Relaxed structures: amorphous Ge22As19S59

A learned potential made each cell by melting and quenching, and set its density. DFT then relaxed only the atoms.

A cell of the glass (As16Ge18S48), relaxed in r2SCAN-D3:
82
Lattice="13.3107 0 0 0 13.3107 0 0 0 13.3107" pbc="T T T"
S 6.607 10.221 0.34
S 7.805 0.078 0.49
S 13.029 8.672 0.504
S 3.926 3.203 0.628
Ge 2.641 5.031 0.588
As 5.761 6.401 0.781
S 3.598 7.049 0.756
S 8.945 7.57 0.794
S 1.244 0.561 0.958
As 8.956 1.91 1.101
S 7.414 3.542 1.225
S 11.234 12.739 1.162
As 1.494 11.825 1.948
S 1.097 4.618 2.198
Ge 12.55 8.386 2.655
Ge 12.491 12.041 2.879
S 11.223 6.667 3.14
As 4.514 13.047 3.053
S 5.861 8.077 3.532
S 11.437 10.133 3.516
S 1.231 8.161 3.647
S 4.615 1.839 3.786
Ge 1.514 5.943 3.909
S 2.462 12.461 3.88
S 8.025 1.581 4.127
S 8.04 5.325 4.548
S 3.597 5.643 4.613
As 8.163 12.672 4.611
S 12.215 13.256 4.708
As 5.732 11.8 4.838
Ge 7.205 7.327 5.133
As 4.197 7.776 5.091
Ge 11.652 6.279 5.307
S 8.682 8.959 5.382
S 0.214 5.118 5.558
Ge 10.98 11.623 5.798
Ge 4.693 1.628 6.004
Ge 9.57 5.194 6.168
Ge 8.097 1.961 6.3
S 2.711 2.471 6.51
S 11.925 8.081 6.633
S 4.93 12.811 6.636
S 5.672 7.221 6.73
S 8.561 13.115 6.824
S 9.904 3.12 6.908
S 6.239 2.895 7.07
Ge 9.793 8.332 7.238
As 12.693 11.085 7.665
S 8.909 6.4 7.935
S 0.375 13.088 7.923
S 2.674 10.632 8.533
Ge 2.682 2.46 8.72
S 9.389 9.803 8.841
S 0.602 2.975 9.292
As 0.876 7.002 9.326
As 11.058 11.203 9.522
S 3.464 0.591 9.6
S 3.69 4.249 9.65
As 1.707 12.422 9.622
As 11.539 4.695 10.248
Ge 1.597 4.778 10.224
S 11.962 6.867 10.203
S 5.39 8.959 10.339
Ge 3.234 9.583 10.393
S 6.848 12.068 10.426
S 9.504 0.971 10.704
S 12.453 9.991 10.863
S 2.019 7.83 11.09
S 6.063 2.1 11.197
Ge 7.528 0.483 11.639
S 9.879 4.654 11.714
Ge 5.634 10.704 11.716
S 5.923 5.521 11.976
S 3.453 11.116 12.039
As 9.985 7.613 12.056
Ge 10.121 2.428 12.282
S 1.008 4.951 12.371
S 12.295 2.333 12.734
As 11.194 9.618 12.751
As 12.774 0.115 12.929
Ge 5.896 3.524 12.888
As 7.174 8.14 12.881

A cell of the glass (As16Ge18S49), relaxed in r2SCAN-D3:
83
Lattice="13.3663 0 0 0 13.3663 0 0 0 13.3663" pbc="T T T"
As 7.994 6.494 0.033
Ge 7.939 1.933 0.25
S 8.229 13.068 0.306
As 10.424 12.481 0.609
Ge 1.414 0.251 0.732
S 2.66 5.328 0.874
S 12.485 5.852 0.892
Ge 1.095 6.918 1.04
S 4.753 8.573 1.078
Ge 2.282 10.213 1.102
Ge 4.626 6.359 1.293
S 0.451 11.796 1.516
S 7.134 2.677 2.215
S 9.758 11.038 2.248
S 2.591 1.127 2.356
S 1.385 8.49 2.549
Ge 12.092 4.595 2.715
As 12.419 2.069 2.837
As 11.622 9.824 2.84
S 9.903 5.057 2.878
S 3.751 11.282 2.927
S 10.301 1.387 3.014
As 5.899 8.482 3.038
Ge 8.958 3.133 3.391
S 5.32 6.313 3.428
S 10.53 8.095 3.83
Ge 2.038 12.769 3.889
S 13.364 5.463 4.337
As 4.084 9.591 4.411
As 1.281 3.587 4.607
S 12.335 11.023 4.698
S 5.011 2.566 4.796
S 12.97 2.106 5.014
Ge 3.661 0.882 5.518
S 5.788 10.555 5.539
S 8.467 3.563 5.552
S 0.851 8.217 6.041
Ge 10.748 8.251 6.047
Ge 6.716 2.385 6.177
S 7.235 0.231 6.517
As 12.613 9.793 6.515
S 2.003 3.816 6.761
S 8.799 9.069 6.828
S 11.093 6.207 6.909
S 2.25 1.816 7.128
S 2.74 11.13 7.22
As 5.202 13.311 7.335
S 4.079 7.811 7.553
Ge 2.181 8.966 7.613
As 4.949 10.812 7.623
S 6.181 3.213 8.218
As 9.465 6.279 8.49
S 10.602 11.487 8.57
Ge 9.372 9.659 8.905
As 5.077 1.521 9.272
S 10.253 4.425 9.549
S 1.283 9.127 9.624
As 8.745 1.422 9.657
Ge 4.485 7.549 9.759
S 0.751 2.587 9.929
S 6.62 6.97 9.862
S 10.285 7.934 9.941
S 7.602 10.576 9.872
S 13.14 5.691 10.045
S 0.038 12.395 10.165
S 3.197 5.961 10.582
Ge 11.206 12.273 10.575
As 8.408 3.686 10.697
Ge 1.314 7.154 10.681
As 6.74 0.41 10.8
S 10.487 0.96 11.026
Ge 6.736 8.88 11.036
S 4.537 9.388 11.011
Ge 0.752 0.801 11.275
As 0.399 4.123 11.501
S 2.669 0.15 12.22
S 6.117 2.009 12.322
S 10.666 10.93 12.26
S 0.844 8.199 12.588
S 9.417 3.386 12.764
S 7.789 8.696 12.959
S 6.015 5.524 13.12
S 13.089 1.432 13.153

A cell of the glass (As14Ge17S46), relaxed in r2SCAN-D3:
77
Lattice="13.0383 0 0 0 13.0383 0 0 0 13.0383" pbc="T T T"
S 6.204 9.406 0.181
Ge 5.708 11.565 0.455
S 3.486 2.456 0.867
As 1.345 1.663 1.103
S 9.729 9.426 1.092
S 0.477 3.773 1.155
Ge 2.636 4.475 1.349
S 3.662 11.722 1.316
S 0.169 10.886 1.462
S 7.211 12.779 1.541
S 12.651 7.213 1.71
Ge 11.776 9.237 2.021
S 6.422 3.466 3.021
S 3.19 5.286 3.27
S 7.082 9.779 3.347
As 12.998 12.167 3.345
Ge 3.734 11.533 3.524
As 10.166 2.949 3.915
S 3.659 9.356 4.091
S 2.025 12.863 4.066
S 11.234 9.364 4.189
Ge 4.316 3.426 4.267
As 10.405 5.481 4.341
Ge 7.868 3.555 4.645
S 5.267 12.792 4.623
As 5.667 8.659 4.798
Ge 7.058 11.426 4.79
S 9.022 12.382 4.794
As 0.19 10.264 4.87
S 8.439 5.573 5.458
S 5.328 5.084 5.634
S 10.799 2.105 5.92
S 12.107 5.325 5.864
Ge 8.972 0.931 6.406
S 7.194 2.21 6.383
S 6.401 10.125 6.552
As 12.405 11.79 6.627
S 2.944 10.72 7.086
S 2.097 4.649 7.315
S 0.334 8.443 7.328
Ge 4.864 11.867 7.406
Ge 4.206 5.382 7.456
Ge 11.87 6.82 7.482
S 4.226 7.632 7.468
As 1.516 12.334 7.807
S 9.833 7.64 7.978
S 9.096 12.748 8.283
As 12.165 10.066 8.423
As 2.108 2.842 8.646
S 4.361 2.569 8.848
S 12.054 1.875 9.018
S 8.925 4.402 9.054
S 5.054 4.446 9.309
S 12.234 5.784 9.437
Ge 4.372 8.16 9.609
S 0.676 11.221 9.595
Ge 10.073 6.179 9.667
As 8.299 1.208 9.809
Ge 10.187 2.766 9.9
S 5.088 10.291 9.883
S 2.322 7.764 10.297
S 6.15 7.192 10.573
S 8.808 9.938 10.573
S 1.671 3.78 10.659
Ge 12.958 2.461 10.997
Ge 6.74 9.284 11.073
S 12.242 8.984 11.644
S 8.946 0.246 11.735
S 5.534 12.852 11.693
S 11.106 3.392 11.843
S 9.428 6.623 11.774
Ge 10.054 8.744 12.04
S 0.606 0.723 12.18
As 12.957 6.983 12.484
As 2.331 7.787 12.575
S 3.353 5.769 12.714
As 7.103 1.103 12.766

A cell of the glass (As16Ge18S48), relaxed in r2SCAN-D3:
82
Lattice="13.3107 0 0 0 13.3107 0 0 0 13.3107" pbc="T T T"
As 0.12 9.748 0.112
S 9.674 12.554 0.209
S 6.172 12.991 0.285
As 11.264 0.871 0.535
S 5.478 3.274 0.775
S 10.557 5.636 1.038
Ge 10.891 7.839 0.987
Ge 1.336 12.847 0.997
Ge 4.628 1.056 1.065
S 1.984 10.73 1.17
S 4.158 6.641 1.439
Ge 8.012 13.207 1.546
S 12.847 8.494 1.887
S 2.118 3.733 2.07
S 9.152 8.788 2.1
Ge 4.161 4.595 2.183
S 6.051 9.227 2.269
S 8.465 1.884 2.471
As 7.661 7.091 2.646
S 0.739 0.459 2.956
As 9.684 5.447 3.107
S 4.357 0.966 3.247
As 2.954 7.38 3.19
Ge 2.329 1.957 3.397
S 7.889 11.993 3.41
As 4.559 9.339 3.795
S 5.207 4.543 4.129
S 11.53 6.275 4.206
Ge 8.639 0.581 4.293
S 10.852 10.034 4.577
S 7.582 7.311 4.894
S 10.75 0.583 4.993
As 3.965 6.107 5.163
S 1.985 2.833 5.396
As 12.838 10.676 5.431
Ge 11.278 8.036 5.514
As 5.618 7.967 5.667
S 7.242 1.352 5.848
S 0.09 8.555 6.036
S 5.029 11.761 6.36
As 1.417 1.105 6.733
S 8.621 11.374 6.703
Ge 10.384 12.776 6.902
Ge 6.915 12.749 6.984
S 9.945 7.687 7.28
S 12.168 11.627 7.45
S 4.763 2.504 7.542
As 9.642 2.807 7.913
As 4.384 10.322 7.999
S 12.669 5.252 8.096
S 2.194 11.083 8.229
As 3.312 0.933 8.345
S 10.251 0.79 8.697
As 1.535 2.556 8.749
Ge 11.417 6.961 8.794
S 2.236 7.251 9.035
Ge 6.205 2.071 9.163
S 6.82 13.177 9.216
S 7.954 3.408 9.354
Ge 11.244 4.081 9.418
S 12.339 8.893 9.392
S 5.804 6.504 9.52
S 7.299 9.95 9.975
S 0.296 1.296 10.137
S 1.804 10.793 10.216
Ge 5.345 11.32 10.229
Ge 1.029 8.657 10.28
S 10.263 5.875 10.363
Ge 3.846 6.872 10.505
Ge 6.449 8.17 10.937
S 5.141 2.112 11.122
As 12.541 2.982 11.263
S 3.308 4.965 11.609
S 4.374 8.67 11.698
As 5.418 4.232 11.848
S 10.673 1.884 11.889
S 1.109 7.945 12.377
S 10.667 8.933 12.411
S 7.65 7.321 12.523
S 12.903 12.899 12.908
S 2.82 0.805 13.137
Ge 8.455 9.505 13.097

A cell of the glass (As16Ge18S49), relaxed in r2SCAN-D3:
83
Lattice="13.3663 0 0 0 13.3663 0 0 0 13.3663" pbc="T T T"
S 11.269 4.406 0.135
S 0.357 12.584 0.07
S 8.041 5.164 0.196
S 3.674 8.743 0.25
S 1.813 2.051 0.418
S 3.32 5.267 0.89
S 0.151 9.279 1.045
Ge 4 10.687 1.313
As 5.802 3.408 1.538
Ge 9.839 5.448 1.501
As 7.834 1.756 1.94
S 11.881 1.671 1.98
S 10.425 7.557 1.959
S 7.318 8.98 2.136
S 6.686 13.146 2.134
As 1.369 10.69 2.316
S 10.008 11.81 2.58
S 4.321 2.42 2.976
Ge 11.481 13.296 3.336
S 9.447 4.288 3.412
S 3.813 8.102 3.442
Ge 5.725 10.036 3.44
As 8.922 8.194 3.547
Ge 5.399 0.674 3.72
Ge 11.199 2.884 3.73
As 0.189 12.146 4.095
As 2.106 9.35 4.342
Ge 10.14 10.334 4.275
S 3.788 12.582 4.334
S 5.808 5.435 4.364
S 0.576 7.702 4.456
S 12.783 4.055 4.763
S 10.669 1.168 5.044
S 6.933 1.137 5.308
Ge 4.525 6.953 5.287
As 12.404 10.449 5.473
As 7.267 4.961 6.035
As 11.488 5.531 5.958
S 8.701 10.811 5.983
S 2.953 5.895 6.462
S 5.735 8.368 6.459
As 3.3 12.952 6.548
Ge 1.159 7.206 6.574
S 3.791 1.779 6.776
S 11.926 12.079 6.971
As 5.921 1.176 7.316
S 10.137 4.326 7.365
As 7.214 6.954 7.494
S 5.26 12.36 7.52
S 13.019 5.929 7.571
Ge 10.087 11.068 7.727
S 1.357 9.093 7.78
S 6.091 5.068 7.955
S 0.645 2.275 8.235
S 10.73 8.982 8.283
As 11.957 1.82 9.117
S 7.16 9.774 9.208
S 9.349 12.51 9.238
As 11.145 4.135 9.444
Ge 1.43 8.517 9.964
As 7.379 11.784 10.211
Ge 1.367 2.254 10.348
S 9.241 3.303 10.405
S 3.283 7.388 10.429
Ge 11.254 8.812 10.454
S 2.638 0.428 10.601
S 13.011 7.451 10.809
S 2.469 4.076 10.861
S 1.652 10.521 10.91
Ge 7.795 8.855 11.161
S 12.713 1.912 11.27
S 9.594 7.537 11.27
As 4.472 9.026 11.511
S 11.468 10.709 11.601
S 6.175 7.528 11.859
S 7.953 10.823 12.203
Ge 0.121 10.574 12.538
Ge 9.344 3.573 12.624
Ge 2.304 0.177 12.774
S 5.268 2.58 12.851
Ge 3.274 3.625 12.959
S 8.645 1.521 13.159
S 4.179 12.412 13.257

A cell of the glass (As14Ge18S47), relaxed in r2SCAN-D3:
79
Lattice="13.1495 0 0 0 13.1495 0 0 0 13.1495" pbc="T T T"
As 8.732 13.114 0.032
S 10.374 3.037 0.826
S 4.897 6.469 0.764
Ge 0.419 10.491 0.832
S 9.585 9.812 0.988
S 2.56 11.084 1.053
As 0.041 8.069 1.549
S 6.97 13.056 1.503
Ge 10.171 11.887 1.647
S 0.351 4.656 1.654
S 12.378 12.184 1.739
S 3.553 3.232 2.181
Ge 11.322 4.341 2.267
S 10.278 6.32 2.349
S 7.073 4.223 2.531
As 6.414 6.412 2.519
S 2.016 7.819 2.642
As 8.161 1.011 3.089
Ge 1.594 3.58 3.189
As 3.141 10.833 3.24
S 0.493 1.649 3.429
Ge 5.146 3.877 3.619
S 3.843 13.023 3.592
S 9.53 12.443 3.729
S 4.939 6.028 4.209
S 1.193 11.219 4.351
Ge 1.852 0.196 4.474
S 11.25 4.052 4.496
As 10.576 6.204 4.582
Ge 1.286 6.944 4.594
S 12.372 7.624 5
As 6.605 0.618 5.086
S 1.732 4.781 5.067
S 5.384 2.562 5.395
S 2.822 7.823 5.998
S 8.342 1.296 6.405
S 1.633 0.933 6.555
S 3.672 10.83 7.171
S 8.376 10.796 7.373
Ge 2.212 9.206 7.648
Ge 2.912 12.812 7.837
S 0.185 10.007 7.9
S 4.889 0.68 8.034
Ge 8.734 12.91 7.963
S 10.901 0.099 8.301
S 0.152 6.343 8.268
S 10.501 8.045 8.303
As 2.295 6.06 8.912
Ge 9.12 9.58 9.146
S 12.723 2.954 9.164
Ge 12.584 8.277 9.159
As 10.085 5.045 9.449
S 2.753 8.175 9.595
As 5.616 12.376 9.622
S 7.363 8.363 9.72
Ge 11.019 1.716 9.834
S 1.835 12.722 9.773
S 7.654 0.157 9.901
S 3.144 3.102 9.851
S 9.21 3.03 10.106
S 5.905 5.582 10.318
Ge 8.074 6.337 10.448
Ge 5.801 2.743 10.507
S 10.019 10.778 10.781
Ge 2.796 1.155 11.019
Ge 12.982 3.956 11.162
As 2.219 4.802 11.161
S 11.362 5.592 11.247
S 4.944 0.423 11.472
As 12.26 8.601 11.649
S 11.602 0.664 11.704
S 0.181 10.581 11.758
As 8.397 10.701 12.418
Ge 6.188 5.305 12.55
S 0.764 7.37 12.645
S 8.274 6.125 12.673
S 5.88 3.141 12.759
S 1.872 1.451 12.881
As 12.52 2.256 13.026
